Computed properties of Ba2SnSb2 (Immm)

This crystal was derived from Ba2SnBi2 (Immm; itself a constructed crystal) by replacing Bi by Sb.

We optimised the atoms and lattice with plane-wave r2SCAN in VASP, keeping the symmetry. We then ran AM05 (VASP) on the result. For comparison we relaxed it with PBEsol (GPAW) and the machine-learned potential MACE-MPA-0.

Computing times, on virtual CPUs of a shared Intel Xeon server
Method | k-points | One run
r2SCAN (VASP) | 9×9×9 | not given
r2SCAN (GPAW) | 9×9×9 | 16 min on 8 CPUs
PBEsol (GPAW) | 9×9×9 | 2.9 min on 8 CPUs
AM05 (VASP) | 9×9×9 | not given
OFR2 (VASP) | 9×9×9 | not given
HSE06 (VASP) | 8×8×8 | not given
MACE-MPA-0 | n/a | under 1 s on 1 CPU
One run is the wall time to compute the 5-atom cell from scratch, at fixed geometry with those k-points, plus any analysis of its bands, orbitals and charges, which differs between methods. HSE06 (VASP) takes its exact exchange from every second k-point along each axis.

The density of states is a broadened average over interpolated bands, and can be 20% or more from the value at the Fermi level itself.

data_Ba2SnSb2
_symmetry_space_group_name_H-M 'Immm'
_symmetry_Int_Tables_number 71
_cell_length_a 4.855
_cell_length_b 7.282
_cell_length_c 10.286
_cell_angle_alpha 90
_cell_angle_beta 90
_cell_angle_gamma 90
loop_
_atom_site_label
_atom_site_fract_x
_atom_site_fract_y
_atom_site_fract_z
Sn1 0.5 0 0
Ba1 0 0 0.2828
Sb1 0 0.295 0

Property | Method and value
Formation energy (eV/atom) | r2SCAN gives −0.940, PBEsol gives −0.828, MACE-MPA-0 gives −0.802
Volume per atom (Å³) | r2SCAN gives 36.36, PBEsol gives 34.59, MACE-MPA-0 gives 36.22
Bulk modulus (GPa) | MACE-MPA-0 gives 36
Density of states at E_F (states/eV per atom) | r2SCAN gives 0.37, PBEsol gives 0.45, AM05 gives 0.46

It has no band gap in r2SCAN, and the states at the Fermi level are mainly Sb p and Sn p. It has none in HSE06 either.

At 0 K, MACE-MPA-0 finds no imaginary vibration in a supercell of 40 atoms.